Relaxed structures from a DFT study of these cases:
- a C vacancy near the interface of SiO2 on the polar faces of 4H-SiC
- a C vacancy with 4 N in place of 4 Si beside it near the interface of SiO2 on the polar faces of 4H-SiC

They can include metastable forms and reference structures, such as a clean host or a free molecule. Learned potentials proposed many of the starting structures, and made any amorphous part.

A periodic cell (C90H8N4O63Si116, charge +2), relaxed in r2SCAN:
281
Lattice="11.0972 0 0 -0.4268 11.089 0 -0.8096 0.6209 25.9901" pbc="T T T"
C 4.04 4.661 0.514
C 3.149 7.652 0.643
C 4.915 1.656 0.654
C 0.951 5.329 0.744
C 6.136 6.893 0.719
C 8.255 9.056 0.721
C 10.827 0.139 0.783
C 7.939 1.071 0.751
C 1.862 2.408 0.773
C 9.989 3.079 0.808
C 7.01 3.919 0.8
C 9.165 6.096 0.831
C 0.163 8.317 0.826
C 5.282 9.843 0.8
C 2.296 10.589 0.775
Si 3.606 2.923 1.221
Si 2.734 5.88 1.173
Si 5.713 5.161 1.298
Si 4.854 8.113 1.341
Si 7.012 10.349 1.273
Si 1.433 0.687 1.386
Si 6.572 2.202 1.351
Si 0.582 3.606 1.392
Si 8.716 4.346 1.402
Si -0.245 6.612 1.449
Si 7.832 7.35 1.362
Si 1.876 8.846 1.353
Si 9.96 9.527 1.389
Si 4.012 11.07 1.364
Si 9.61 1.392 1.506
C 2.728 5.87 3.15
C 3.594 2.923 3.174
C 5.701 5.145 3.214
C 4.853 8.105 3.24
C 7.007 10.34 3.211
C 1.436 0.695 3.28
C 6.565 2.179 3.255
C 0.594 3.632 3.287
C 8.709 4.382 3.289
C -0.244 6.597 3.312
C 7.85 7.347 3.255
C 1.882 8.833 3.258
C 9.973 9.548 3.282
C 4.009 11.066 3.261
C 9.569 1.414 3.354
Si 3.15 1.204 3.843
Si 5.283 3.421 3.827
Si 2.316 4.151 3.819
Si 4.423 6.378 3.838
Si 6.147 0.454 3.861
Si 0.173 1.919 3.938
Si 8.266 2.658 3.899
Si 10.422 4.869 3.906
Si 7.412 5.624 3.866
Si 1.474 7.098 3.867
Si 9.557 7.829 3.902
Si 6.568 8.6 3.852
Si 3.582 9.339 3.875
Si 0.59 10.051 3.894
Si 8.697 10.774 3.915
C 6.139 0.447 5.785
C 3.142 1.2 5.777
C 0.148 1.916 5.829
C 8.248 2.653 5.808
C 5.279 3.417 5.757
C 2.322 4.143 5.769
C 10.42 4.865 5.795
C 7.41 5.62 5.769
C 4.427 6.392 5.759
C 1.475 7.096 5.776
C 9.559 7.828 5.79
C 6.565 8.599 5.764
C 3.582 9.35 5.801
C 0.593 10.055 5.801
C 8.687 10.775 5.807
Si 3.593 2.907 6.304
Si 1.429 0.694 6.42
Si 9.517 1.406 6.427
Si 6.533 2.168 6.352
Si 0.61 3.64 6.401
Si 8.699 4.385 6.385
Si 5.694 5.16 6.369
Si 2.746 5.871 6.403
Si -0.24 6.6 6.387
Si 7.839 7.354 6.381
Si 4.867 8.123 6.411
Si 1.881 8.827 6.411
Si 9.979 9.551 6.418
Si 6.989 10.299 6.437
Si 4.007 11.076 6.366
C 1.435 0.717 8.324
C 9.453 1.409 8.312
N 3.75 2.741 8.271
C 0.679 3.621 8.283
C 8.692 4.344 8.257
C 5.663 5.146 8.262
C 2.761 5.805 8.306
C -0.229 6.594 8.261
C 7.83 7.349 8.257
C 4.858 8.176 8.322
C 1.917 8.84 8.299
C 9.985 9.557 8.302
C 6.976 10.311 8.343
C 4.46 0.234 8.394
C 6.276 2.12 8.357
C 4.858 1.673 8.47
Si 9.134 6.128 8.848
Si 10.015 3.097 8.873
Si 6.922 3.916 8.857
Si 1.034 5.358 8.933
Si 6.125 6.894 8.923
Si 3.19 7.589 8.944
Si 0.182 8.324 8.926
Si 8.275 9.057 8.941
Si 10.353 11.292 8.944
Si 7.715 0.931 9.038
Si 1.95 2.393 8.972
Si 4.03 4.558 8.962
Si 5.285 9.93 9.043
Si 2.273 10.589 8.971
N 7.026 4.089 10.554
C 10.019 3.083 10.713
C 9.158 6.114 10.688
N 2.083 10.473 10.697
C 1.036 5.344 10.823
C 6.105 6.845 10.802
C 3.189 7.595 10.825
C 0.191 8.286 10.803
C 8.324 8.996 10.825
C -0.72 11.316 10.817
C 2.072 2.5 10.885
C 3.936 4.417 10.879
C 7.7 0.898 10.994
C 5.315 9.934 10.99
Si 8.694 4.361 11.069
Si 1.498 0.673 11.375
Si 5.76 5.025 11.351
Si -0.269 6.557 11.417
Si 7.867 7.258 11.427
Si 1.884 8.831 11.388
Si 10.032 9.535 11.429
Si 9.502 1.438 11.513
N 3.39 3.076 11.538
Si 0.591 3.624 11.459
Si 2.745 5.839 11.458
Si 4.878 8.117 11.521
Si 7.103 10.181 11.554
C 6.441 1.133 11.911
C 5.015 11.167 11.915
C 8.697 4.271 12.782
C 3.523 2.933 13.122
C 1.512 0.632 13.191
C 5.83 4.991 13.186
C 1.924 8.798 13.244
C 6.585 1.96 13.25
C 2.79 5.843 13.338
C -0.279 6.488 13.311
C 7.913 7.196 13.319
C 10.061 9.513 13.29
C 4.196 10.98 13.261
C 0.551 3.594 13.378
C 4.958 7.998 13.43
C 7.11 10.164 13.432
C 9.602 1.399 13.456
Si 3.238 1.122 13.733
Si 5.317 3.285 13.721
Si 8.319 2.786 13.805
Si 10.161 4.727 13.828
Si 7.618 5.358 13.788
Si 4.574 6.222 13.89
Si 1.441 7.066 13.88
Si 9.616 7.765 13.881
Si 0.67 10.018 13.866
Si 0.267 1.841 13.97
Si 2.231 4.179 13.99
Si 6.708 8.442 14.045
Si 3.615 9.195 13.978
Si 8.791 10.712 13.996
Si 5.821 11.399 14.105
C 8.652 4.297 15.109
H 1.301 7.195 15.326
O 3.078 1.05 15.387
O 5.379 3.418 15.373
O 4.873 6.012 15.49
O 9.577 7.901 15.505
O 0.785 10.219 15.492
O 0.547 1.648 15.61
O 1.991 4.46 15.606
O 3.377 8.963 15.6
O 8.81 10.474 15.622
O 7.036 8.493 15.671
O 5.674 11.405 15.693
Si 1.692 0.556 16.142
H 8.629 4.313 16.195
Si 8.539 8.963 16.187
Si 5.196 4.685 16.391
O 2.58 6.704 17.013
H 10.465 1.682 17.116
Si 2.449 5.089 17.053
Si 3.148 8.234 17.069
Si 6.263 0.72 17.241
O 7.469 1.79 17.331
O 3.895 4.409 17.302
O 6.332 4.98 17.495
O 4.612 8.218 17.736
O 8.822 8.933 17.743
O 1.397 11.489 17.739
O 4.895 1.425 17.766
O 10.04 1.431 17.945
O 2.111 9.047 18.013
O 6.163 10.412 17.997
O 1.56 4.584 18.305
Si 8.662 2.127 18.381
O 8.848 3.744 18.476
O 9.013 6.453 18.684
Si 5.633 9.033 18.677
Si 1.53 10.296 18.881
Si 8.446 7.948 18.965
Si 5.911 4.944 19.112
O 6.83 8.015 19.054
Si 4.54 2.167 19.176
O 2.979 2.563 19.303
Si 8.744 5.041 19.448
H 4.882 5.926 19.439
O 5.456 3.441 19.454
Si 1.892 3.702 19.648
O 0.094 10.042 19.578
O 8.182 1.472 19.78
O 7.235 5.179 20.007
O 4.875 9.465 20.024
O 2.541 10.602 20.13
O 0.516 3.022 20.17
O 4.979 1.101 20.299
O 9.118 8.551 20.289
O 9.769 4.849 20.675
Si 4.078 10.698 20.678
Si -0.952 9.7 20.775
O 2.438 4.654 20.873
Si 8.687 1.151 21.276
Si -0.515 3.592 21.299
O 9.273 10.97 21.274
O 9.553 2.444 21.753
O 1.051 6.699 21.757
O -0.16 9.058 22.042
O 7.364 0.905 22.21
Si 1.651 5.247 22.168
O 4.527 10.632 22.239
O 0.416 4.213 22.497
Si 0.207 7.662 22.745
Si 5.621 11.52 23.06
O 9.967 6.845 23.217
O 2.529 5.511 23.509
O 5.201 1.573 23.81
O 8.814 4.505 24.125
O 1.142 7.932 24.053
O 9.741 2.068 24.348
O 4.138 3.725 24.254
O 5.073 6.02 24.335
O 3.926 8.217 24.291
O 6.67 8.272 24.304
O 6.149 10.688 24.337
O 2.606 1.621 24.386
O 2.372 10.148 24.358
O 8.7 10.4 24.357
O -0.019 11.276 24.354
Si 9.583 5.922 24.478
Si 3.674 5.198 24.605
Si 4.076 2.219 24.741
Si 5.308 7.545 24.832
Si 2.426 8.589 24.772
Si 7.303 9.699 24.849
Si 1.482 11.354 24.912
Si 9.612 11.659 24.899
Si 8.772 3.162 25.058
O 7.413 2.184 25.347
O -0.108 5.686 25.308
O 8.55 6.809 25.378
H 0.963 3.039 25.668
H 6.232 4.529 25.694
H -0.666 8.89 25.72
H 4.44 10.474 25.696

A periodic cell (C90H8N4O63Si116, net moment 2 μB), relaxed in r2SCAN:
281
Lattice="11.0972 0 0 -0.4268 11.089 0 -0.8096 0.6209 25.9901" pbc="T T T"
C 4.039 4.665 0.518
C 3.149 7.66 0.646
C 4.917 1.662 0.66
C 0.952 5.335 0.75
C 6.137 6.897 0.721
C 8.258 9.06 0.721
C 10.829 0.146 0.785
C 7.938 1.077 0.756
C 1.863 2.416 0.779
C 9.99 3.086 0.808
C 7.011 3.926 0.801
C 9.165 6.103 0.834
C 0.163 8.325 0.827
C 5.282 9.85 0.802
C 2.296 10.597 0.778
Si 3.606 2.929 1.248
Si 2.733 5.886 1.191
Si 5.714 5.164 1.315
Si 7.014 10.354 1.286
Si 1.436 0.697 1.402
Si 6.573 2.21 1.37
Si 0.584 3.613 1.407
Si 8.715 4.353 1.413
Si 7.832 7.355 1.374
Si 4.856 8.12 1.354
Si 1.876 8.855 1.365
Si 9.962 9.535 1.402
Si 4.012 11.078 1.383
Si 9.61 1.399 1.517
Si -0.245 6.62 1.458
C 2.728 5.878 3.149
C 3.595 2.933 3.18
C 5.7 5.147 3.218
C 4.857 8.111 3.24
C 7.015 10.343 3.205
C 1.442 0.706 3.284
C 6.567 2.187 3.258
C 0.594 3.643 3.287
C 8.71 4.391 3.288
C -0.243 6.608 3.313
C 7.852 7.353 3.26
C 1.885 8.844 3.257
C 9.977 9.557 3.287
C 4.011 11.076 3.263
C 9.574 1.42 3.354
Si 4.423 6.382 3.849
Si 6.156 0.458 3.873
Si 3.158 1.22 3.88
Si 0.179 1.931 3.948
Si 8.269 2.664 3.915
Si 5.278 3.423 3.867
Si 2.318 4.159 3.852
Si 10.421 4.879 3.916
Si 7.41 5.628 3.879
Si 1.476 7.11 3.876
Si 9.559 7.839 3.914
Si 6.57 8.609 3.864
Si 3.588 9.348 3.892
Si 0.597 10.065 3.906
Si 8.698 10.783 3.929
C 6.168 0.436 5.753
C 3.145 1.216 5.788
C 0.158 1.933 5.828
C 8.255 2.657 5.795
C 5.278 3.424 5.774
C 2.331 4.147 5.761
C 10.416 4.886 5.796
C 7.409 5.627 5.775
C 4.427 6.393 5.757
C 1.474 7.116 5.776
C 9.559 7.843 5.797
C 6.57 8.604 5.773
C 3.598 9.362 5.786
C 0.6 10.072 5.806
C 8.694 10.783 5.819
Si 1.453 0.718 6.423
Si 9.529 1.426 6.425
Si 6.517 2.161 6.396
Si 0.62 3.665 6.405
Si 8.696 4.383 6.388
Si 5.687 5.148 6.381
Si 2.738 5.871 6.404
Si -0.238 6.618 6.395
Si 7.839 7.357 6.392
Si 4.863 8.123 6.405
Si 1.903 8.849 6.41
Si 9.99 9.565 6.43
Si 4.029 11.118 6.411
Si 3.618 2.895 6.462
Si 6.987 10.311 6.452
C 5.126 1.425 8.069
N 3.424 3.073 8.237
C 1.483 0.763 8.321
C 9.513 1.417 8.308
C 6.443 2.051 8.333
C 0.604 3.667 8.29
C 8.674 4.354 8.261
C 5.641 5.114 8.269
C 2.73 5.884 8.307
C -0.237 6.632 8.27
C 7.828 7.353 8.27
C 4.868 8.124 8.31
C 1.933 8.882 8.3
C 10.001 9.577 8.314
C 6.985 10.309 8.394
C 4.128 11.174 8.361
Si 6.915 3.875 8.842
Si -0.258 0.229 8.931
Si 1.933 2.497 8.947
Si 10.002 3.128 8.868
Si 3.949 4.585 8.941
Si 1.019 5.391 8.924
Si 9.131 6.137 8.851
Si 6.121 6.852 8.926
Si 3.178 7.603 8.93
Si 0.207 8.359 8.94
Si 8.283 9.066 8.95
Si 2.34 10.63 8.931
Si 7.811 0.95 9.059
Si 5.28 9.828 9.059
N 7.042 4.118 10.541
C 10.033 3.117 10.721
C 9.168 6.147 10.698
N 2.123 10.536 10.672
C 1.036 5.369 10.826
C 6.113 6.819 10.817
C 3.191 7.56 10.811
C 0.243 8.342 10.822
C 8.29 9.049 10.838
C -0.663 11.332 10.811
C 2.059 2.527 10.889
C 3.941 4.435 10.887
C 7.843 0.974 11.018
C 5.277 9.856 11.017
Si 8.699 4.383 11.082
Si 5.762 5.021 11.345
Si 1.522 0.711 11.354
Si -0.246 6.609 11.403
Si 7.858 7.288 11.417
Si 2.028 8.897 11.438
Si 10.042 9.562 11.417
Si 9.61 1.46 11.51
N 3.398 3.077 11.538
Si 0.602 3.654 11.455
Si 2.746 5.833 11.453
Si 4.838 8.05 11.541
Si 7.045 10.289 11.538
C 6.897 1.749 11.846
C 4.17 10.099 11.96
C 8.709 4.3 12.805
C 3.557 2.902 13.114
C 1.509 0.627 13.187
C 5.843 5.003 13.203
C 6.691 2.043 13.281
C 2.788 5.831 13.347
C -0.281 6.517 13.303
C 7.907 7.232 13.315
C 1.889 8.773 13.298
C 10.037 9.544 13.287
C 4.132 10.832 13.257
C 0.563 3.611 13.386
C 7.069 10.215 13.399
C 9.63 1.434 13.472
C 4.942 7.961 13.476
Si 3.225 1.073 13.725
Si 5.351 3.307 13.729
Si 10.188 4.776 13.823
Si 7.636 5.396 13.797
Si 8.389 2.853 13.898
Si 4.57 6.201 13.908
Si 1.426 7.048 13.893
Si 9.609 7.793 13.862
Si 0.648 10.014 13.869
Si 6.212 0.351 13.963
Si 0.286 1.855 13.975
Si 2.252 4.159 13.982
Si 6.682 8.465 14.024
Si 8.769 10.753 13.973
Si 3.559 9.115 14.057
C 8.737 4.393 15.14
H 1.292 7.119 15.345
O 3.092 1.03 15.385
O 5.379 3.403 15.39
O 4.82 5.98 15.522
O 9.574 7.93 15.494
O 0.768 10.222 15.502
O 0.571 1.657 15.624
O 2.021 4.405 15.615
O 8.778 10.503 15.605
O 5.575 11.453 15.572
O 7.026 8.526 15.654
O 3.336 8.856 15.68
Si 1.704 0.549 16.138
H 8.74 4.44 16.225
Si 8.53 8.988 16.16
Si 5.179 4.661 16.405
Si 6.208 0.695 17.131
H 10.441 1.651 17.07
Si 2.438 5.013 17.07
O 2.522 6.627 17.098
Si 3.099 8.148 17.133
O 7.448 1.726 17.284
O 3.896 4.364 17.346
O 6.319 4.979 17.506
O 4.879 1.422 17.732
O 8.822 8.943 17.721
O 1.425 11.462 17.739
O 4.557 8.123 17.818
O 10.024 1.424 17.911
O 6.072 10.362 17.868
O 2.065 8.986 18.062
Si 8.629 2.088 18.339
O 1.536 4.482 18.306
O 8.796 3.71 18.454
Si 5.616 9.007 18.644
O 9.003 6.433 18.652
Si 8.452 7.939 18.926
Si 1.532 10.278 18.888
O 6.837 8.013 19.012
Si 5.909 4.925 19.119
Si 4.557 2.142 19.156
O 2.997 2.522 19.338
O 5.479 3.411 19.45
Si 8.736 5.017 19.415
H 4.876 5.89 19.479
O 0.093 10.066 19.597
O 8.171 1.428 19.747
Si 1.889 3.643 19.665
O 7.239 5.172 20.006
O 4.933 9.472 20.022
O 2.565 10.575 20.123
O 0.523 2.95 20.198
O 5.013 1.073 20.267
O 9.13 8.529 20.255
O 9.789 4.817 20.618
Si 4.101 10.683 20.669
Si -0.962 9.686 20.772
O 2.417 4.625 20.875
Si 8.662 1.13 21.255
Si -0.525 3.562 21.289
O 9.244 10.945 21.267
O 9.519 2.431 21.727
O 1.044 6.68 21.759
O -0.171 9.039 22.034
O 7.34 0.9 22.188
Si 1.637 5.225 22.175
O 4.521 10.629 22.235
O 0.391 4.197 22.488
Si 0.208 7.65 22.751
Si 5.61 11.519 23.065
O 9.965 6.836 23.217
O 2.516 5.482 23.512
O 5.189 1.572 23.806
O 1.153 7.931 24.043
O 8.817 4.505 24.122
O 9.734 2.072 24.342
O 4.149 3.728 24.256
O 5.054 6.033 24.324
O 3.925 8.233 24.292
O 6.662 8.28 24.302
O 6.153 10.69 24.33
O 2.608 1.626 24.386
O 2.357 10.153 24.354
O 8.697 10.409 24.354
O -0.02 11.29 24.351
Si 9.579 5.922 24.49
Si 3.668 5.196 24.621
Si 4.076 2.225 24.759
Si 5.302 7.551 24.843
Si 2.426 8.598 24.785
Si 7.305 9.702 24.859
Si 1.479 11.364 24.925
Si 9.611 11.667 24.91
Si 8.771 3.166 25.069
O 7.411 2.191 25.346
O -0.108 5.703 25.307
O 8.54 6.81 25.375
H 0.967 3.048 25.674
H 6.231 4.534 25.696
H -0.668 8.9 25.722
H 4.438 10.482 25.7

A periodic cell (C90H8N4O63Si116, charge +1, net moment 1 μB), relaxed in r2SCAN:
281
Lattice="11.0972 0 0 -0.4268 11.089 0 -0.8096 0.6209 25.9901" pbc="T T T"
C 4.041 4.66 0.515
C 3.149 7.654 0.644
C 4.918 1.656 0.657
C 0.952 5.33 0.748
C 6.137 6.892 0.721
C 8.256 9.057 0.724
C 10.829 0.141 0.785
C 7.94 1.071 0.756
C 1.863 2.409 0.776
C 9.991 3.079 0.809
C 7.013 3.919 0.801
C 9.166 6.098 0.834
C 0.162 8.319 0.828
C 5.284 9.843 0.802
C 2.297 10.59 0.777
Si 3.608 2.922 1.232
Si 2.735 5.88 1.181
Si 5.716 5.159 1.306
Si 4.856 8.113 1.348
Si 7.013 10.351 1.286
Si 1.436 0.689 1.395
Si 6.575 2.203 1.362
Si 0.584 3.607 1.399
Si 8.717 4.348 1.409
Si 7.832 7.351 1.37
Si 1.876 8.848 1.359
Si 9.96 9.53 1.398
Si 4.014 11.071 1.374
Si 9.611 1.393 1.514
Si -0.244 6.614 1.456
C 2.731 5.871 3.15
C 3.599 2.924 3.174
C 5.705 5.144 3.216
C 4.856 8.105 3.24
C 7.009 10.343 3.216
C 1.441 0.697 3.283
C 6.569 2.181 3.257
C 0.597 3.635 3.288
C 8.713 4.386 3.29
C -0.242 6.601 3.315
C 7.852 7.35 3.261
C 1.884 8.835 3.257
C 9.975 9.552 3.288
C 4.012 11.067 3.261
C 9.573 1.415 3.356
Si 5.287 3.419 3.844
Si 2.321 4.15 3.827
Si 4.428 6.376 3.842
Si 6.148 0.459 3.879
Si 3.158 1.206 3.858
Si 0.178 1.921 3.942
Si 8.27 2.662 3.91
Si 10.425 4.872 3.913
Si 7.415 5.626 3.876
Si 1.478 7.1 3.872
Si 9.559 7.833 3.912
Si 6.569 8.605 3.862
Si 3.585 9.34 3.883
Si 0.594 10.054 3.901
Si 8.696 10.779 3.928
C 6.14 0.453 5.785
C 3.153 1.203 5.777
C 0.157 1.921 5.827
C 8.258 2.662 5.801
C 5.285 3.416 5.761
C 2.329 4.141 5.762
C 10.427 4.874 5.8
C 7.415 5.626 5.777
C 4.434 6.385 5.757
C 1.48 7.098 5.778
C 9.562 7.835 5.799
C 6.566 8.605 5.772
C 3.586 9.346 5.787
C 0.597 10.06 5.805
C 8.686 10.781 5.82
Si 3.603 2.905 6.337
Si 1.445 0.702 6.42
Si 9.524 1.42 6.427
Si 6.546 2.171 6.397
Si 0.621 3.646 6.401
Si 8.705 4.388 6.392
Si 5.699 5.151 6.379
Si 2.751 5.864 6.401
Si -0.235 6.608 6.396
Si 7.84 7.361 6.392
Si 4.863 8.118 6.405
Si 1.891 8.83 6.412
Si 9.982 9.56 6.429
Si 4.011 11.069 6.408
Si 6.976 10.315 6.452
N 3.72 2.782 8.25
C 1.453 0.729 8.319
C 9.474 1.427 8.31
C 6.329 2.147 8.322
C 0.686 3.631 8.284
C 8.706 4.362 8.266
C 5.674 5.137 8.274
C 2.766 5.8 8.301
C -0.222 6.611 8.271
C 7.83 7.365 8.27
C 4.853 8.155 8.306
C 1.922 8.843 8.301
C 9.986 9.572 8.313
C 6.953 10.332 8.379
C 4.021 11.276 8.351
C 4.861 1.683 8.521
Si 10.802 0.223 8.937
Si 10.029 3.118 8.873
Si 6.941 3.9 8.87
Si 1.041 5.367 8.932
Si 9.141 6.147 8.856
Si 6.123 6.886 8.931
Si 3.186 7.573 8.935
Si 0.195 8.344 8.944
Si 8.263 9.086 8.947
Si 7.726 0.987 9.03
Si 1.972 2.412 8.965
Si 4.033 4.542 8.962
Si 5.233 9.9 9.029
Si 2.303 10.598 8.952
N 7.061 4.109 10.572
C 10.048 3.124 10.718
C 9.168 6.163 10.7
N 2.106 10.514 10.688
C 1.044 5.361 10.825
C 6.11 6.826 10.816
C 3.186 7.551 10.809
C 0.229 8.336 10.822
C 8.273 9.083 10.833
C -0.67 11.337 10.81
C 2.081 2.512 10.89
C 3.955 4.408 10.89
C 7.812 1.052 11.01
C 5.254 9.878 10.988
Si 8.719 4.397 11.091
Si 1.515 0.694 11.367
Si 5.779 5.022 11.361
Si -0.245 6.605 11.41
Si 7.852 7.305 11.421
Si 2.006 8.878 11.443
Si 10.034 9.568 11.419
Si 9.601 1.471 11.514
N 3.394 3.076 11.549
Si 0.613 3.648 11.457
Si 2.754 5.824 11.455
Si 4.83 8.065 11.537
Si 7.016 10.32 11.522
C 6.735 1.693 11.787
C 4.16 10.107 11.957
C 8.725 4.301 12.81
C 3.557 2.896 13.113
C 1.508 0.623 13.19
C 6.702 2.074 13.216
C 5.849 5.003 13.208
C 2.797 5.825 13.342
C -0.277 6.515 13.304
C 7.907 7.238 13.311
C 1.884 8.767 13.299
C 10.033 9.545 13.283
C 4.122 10.832 13.253
C 0.572 3.607 13.382
C 7.059 10.231 13.38
C 9.637 1.433 13.465
C 4.942 7.968 13.469
Si 3.222 1.073 13.728
Si 5.345 3.301 13.723
Si 10.196 4.774 13.831
Si 7.645 5.396 13.801
Si 6.202 0.367 13.936
Si 8.396 2.844 13.896
Si 4.577 6.205 13.909
Si 1.43 7.041 13.896
Si 9.61 7.794 13.863
Si 0.644 10.011 13.874
Si 0.29 1.853 13.978
Si 2.256 4.156 13.988
Si 6.681 8.475 14.017
Si 8.766 10.759 13.965
Si 3.556 9.115 14.059
C 8.742 4.393 15.141
H 1.301 7.106 15.347
O 3.091 1.026 15.384
O 5.385 3.408 15.381
O 6.021 0.444 15.539
O 4.827 5.986 15.519
O 9.572 7.936 15.49
O 0.764 10.222 15.502
O 0.575 1.659 15.622
O 2.019 4.409 15.613
O 7.026 8.541 15.642
O 8.772 10.511 15.593
O 3.333 8.858 15.677
Si 1.703 0.548 16.144
H 8.739 4.438 16.226
Si 8.53 8.998 16.158
Si 5.184 4.664 16.403
Si 6.216 0.724 17.116
H 10.455 1.676 17.086
Si 2.44 5.015 17.071
O 2.525 6.63 17.091
Si 3.097 8.151 17.136
O 7.46 1.744 17.283
O 3.898 4.364 17.335
O 6.324 4.982 17.5
O 4.887 1.44 17.726
O 8.833 8.957 17.715
O 1.426 11.464 17.741
O 4.557 8.132 17.812
O 6.067 10.369 17.814
O 10.03 1.43 17.918
O 2.059 8.988 18.058
Si 8.637 2.1 18.346
O 1.536 4.487 18.304
O 8.808 3.722 18.456
O 9.012 6.447 18.649
Si 5.624 9.024 18.619
Si 8.458 7.951 18.921
Si 1.534 10.279 18.891
O 6.843 8.028 18.985
Si 5.915 4.938 19.116
Si 4.56 2.157 19.153
O 2.997 2.528 19.331
O 5.478 3.427 19.45
Si 8.744 5.032 19.415
H 4.883 5.908 19.466
O 0.097 10.072 19.602
O 8.172 1.435 19.749
Si 1.889 3.647 19.664
O 7.246 5.187 20.001
O 4.958 9.501 19.999
O 2.574 10.573 20.119
O 0.523 2.957 20.198
O 5.013 1.09 20.267
O 9.125 8.545 20.253
O 9.794 4.83 20.621
Si 4.111 10.694 20.659
Si -0.962 9.695 20.774
O 2.418 4.629 20.872
Si 8.666 1.14 21.256
Si -0.524 3.572 21.288
O 9.252 10.958 21.274
O 9.517 2.443 21.731
O 1.048 6.686 21.758
O -0.176 9.042 22.038
O 7.347 0.904 22.193
Si 1.638 5.23 22.17
O 4.528 10.628 22.226
O 0.393 4.204 22.49
Si 0.206 7.653 22.748
Si 5.614 11.516 23.059
O 9.966 6.835 23.218
O 2.519 5.487 23.509
O 5.192 1.566 23.806
O 1.148 7.931 24.046
O 8.814 4.503 24.127
O 9.738 2.068 24.343
O 4.148 3.723 24.256
O 5.062 6.025 24.328
O 3.926 8.223 24.292
O 6.667 8.273 24.305
O 6.152 10.685 24.329
O 2.606 1.623 24.388
O 2.366 10.15 24.356
O 8.699 10.402 24.358
O -0.019 11.28 24.354
Si 9.581 5.919 24.486
Si 3.671 5.193 24.611
Si 4.077 2.219 24.75
Si 5.305 7.546 24.838
Si 2.426 8.592 24.777
Si 7.303 9.699 24.856
Si 1.481 11.357 24.919
Si 9.612 11.661 24.905
Si 8.772 3.16 25.065
O 7.414 2.182 25.348
O -0.107 5.692 25.309
O 8.546 6.809 25.378
H 0.965 3.039 25.671
H 6.234 4.528 25.696
H -0.67 8.893 25.722
H 4.445 10.475 25.699
